Relaxed structures: CuCdAlS3

In CuCdAlS3, every Al atom was replaced by Ga or In. Each began in the structure of CuCdAlS3, and the atoms and the lattice relaxed within its symmetry.

CuCdAlS3 (Cm), relaxed in SOGGA (VASP):
{"group": "Cm", "cell": {"a": 12.681, "b": 3.81, "c": 5.464, "beta": 115.32}, "sites": [["Al", "2a", 0.1565, 0.5, 0.6292], ["Cd", "2a", 0.3296, 0, 0.3135], ["Cu", "2a", 0.4999, 0.5, 0.9991], ["S", "2a", 0.006, 0.5, 0.2235], ["S", "2a", 0.148, 0, 0.8634], ["S", "2a", 0.3298, 0.5, 0.6112]]}

CuCdAlS3 (Cm), relaxed in LDA (SIESTA):
{"group": "Cm", "cell": {"a": 12.648, "b": 3.802, "c": 5.436, "beta": 115.24}, "sites": [["Al", "2a", 0.1564, 0.5, 0.6302], ["Cd", "2a", 0.3301, 0, 0.3137], ["Cu", "2a", 0.4992, 0.5, 0.9974], ["S", "2a", 0.0056, 0.5, 0.2234], ["S", "2a", 0.1487, 0, 0.8663], ["S", "2a", 0.3296, 0.5, 0.6087]]}

CuCdGaS3 (Cm), relaxed in SOGGA (VASP):
{"group": "Cm", "cell": {"a": 12.72, "b": 3.817, "c": 5.481, "beta": 115.34}, "sites": [["Cd", "2a", 0.1703, 0.5, 0.6874], ["Cu", "2a", 0.0009, 0, 0.0019], ["Ga", "2a", 0.3432, 0, 0.3712], ["S", "2a", 0.1687, 0, 0.3891], ["S", "2a", 0.3525, 0.5, 0.1314], ["S", "2a", 0.4946, 0, 0.7793]]}

CuCdGaS3 (Cm), relaxed in LDA (SIESTA):
{"group": "Cm", "cell": {"a": 12.69, "b": 3.818, "c": 5.451, "beta": 115.25}, "sites": [["Cd", "2a", 0.3302, 0, 0.313], ["Cu", "2a", 0.4984, 0.5, 0.9977], ["Ga", "2a", 0.1568, 0.5, 0.6296], ["S", "2a", 0.0046, 0.5, 0.2195], ["S", "2a", 0.1481, 0, 0.8719], ["S", "2a", 0.3316, 0.5, 0.6081]]}

CuCdInS3 (Cm), relaxed in PBEsol (VASP):
{"group": "Cm", "cell": {"a": 13.18, "b": 3.966, "c": 5.597, "beta": 115.1}, "sites": [["Cd", "2a", 0.3339, 0, 0.3166], ["Cu", "2a", 0.4948, 0.5, 0.9951], ["In", "2a", 0.1569, 0.5, 0.6311], ["S", "2a", 0.1486, 0, 0.8988], ["S", "2a", 0.3387, 0.5, 0.6009], ["S", "2a", 0.4969, 0, 0.1973]]}

CuCdInS3 (Cm), relaxed in SOGGA (VASP):
{"group": "Cm", "cell": {"a": 13.127, "b": 3.951, "c": 5.572, "beta": 115.1}, "sites": [["Cd", "2a", 0.3338, 0, 0.3163], ["Cu", "2a", 0.4949, 0.5, 0.9959], ["In", "2a", 0.1569, 0.5, 0.6308], ["S", "2a", 0.1484, 0, 0.8989], ["S", "2a", 0.339, 0.5, 0.6013], ["S", "2a", 0.4967, 0, 0.1965]]}

CuCdInS3 (Cm), relaxed in LDA (SIESTA):
{"group": "Cm", "cell": {"a": 13.088, "b": 3.951, "c": 5.535, "beta": 115.0}, "sites": [["Cd", "2a", 0.3342, 0, 0.3168], ["Cu", "2a", 0.4942, 0.5, 0.9953], ["In", "2a", 0.1569, 0.5, 0.6313], ["S", "2a", 0.1491, 0, 0.9021], ["S", "2a", 0.3392, 0.5, 0.5988], ["S", "2a", 0.4961, 0, 0.1955]]}

CuCdGaS3 (Cm), held on the lattice of CuCdAlS3, relaxed in r2SCAN (VASP):
{"group": "Cm", "cell": {"a": 12.818, "b": 3.835, "c": 5.531, "beta": 115.36}, "sites": [["Cd", "2a", 0.3299, 0, 0.3126], ["Cu", "2a", 0.499, 0.5, 0.9974], ["Ga", "2a", 0.1567, 0.5, 0.6288], ["S", "2a", 0.0063, 0.5, 0.2245], ["S", "2a", 0.1481, 0, 0.8664], ["S", "2a", 0.3298, 0.5, 0.6101]]}

CuCdGaS3 (Cm), held on the lattice of CuCdAlS3, relaxed in PBEsol (VASP):
{"group": "Cm", "cell": {"a": 12.728, "b": 3.822, "c": 5.485, "beta": 115.32}, "sites": [["Cd", "2a", 0.1702, 0.5, 0.6874], ["Cu", "2a", 0.0011, 0, 0.002], ["Ga", "2a", 0.3432, 0, 0.3709], ["S", "2a", 0.1688, 0, 0.3896], ["S", "2a", 0.3524, 0.5, 0.1313], ["S", "2a", 0.4946, 0, 0.779]]}

CuCdGaS3 (Cm), held on the lattice of CuCdAlS3, relaxed in SOGGA (VASP):
{"group": "Cm", "cell": {"a": 12.681, "b": 3.81, "c": 5.465, "beta": 115.32}, "sites": [["Cd", "2a", 0.3296, 0, 0.3125], ["Cu", "2a", 0.4991, 0.5, 0.9983], ["Ga", "2a", 0.1568, 0.5, 0.629], ["S", "2a", 0.0054, 0.5, 0.2205], ["S", "2a", 0.1475, 0, 0.8685], ["S", "2a", 0.3314, 0.5, 0.611]]}

CuCdGaS3 (Cm), held on the lattice of CuCdAlS3, relaxed in LDA (SIESTA):
{"group": "Cm", "cell": {"a": 12.649, "b": 3.802, "c": 5.436, "beta": 115.23}, "sites": [["Cd", "2a", 0.3301, 0, 0.3125], ["Cu", "2a", 0.4983, 0.5, 0.9975], ["Ga", "2a", 0.1568, 0.5, 0.6298], ["S", "2a", 0.0047, 0.5, 0.2196], ["S", "2a", 0.1481, 0, 0.872], ["S", "2a", 0.3317, 0.5, 0.6084]]}
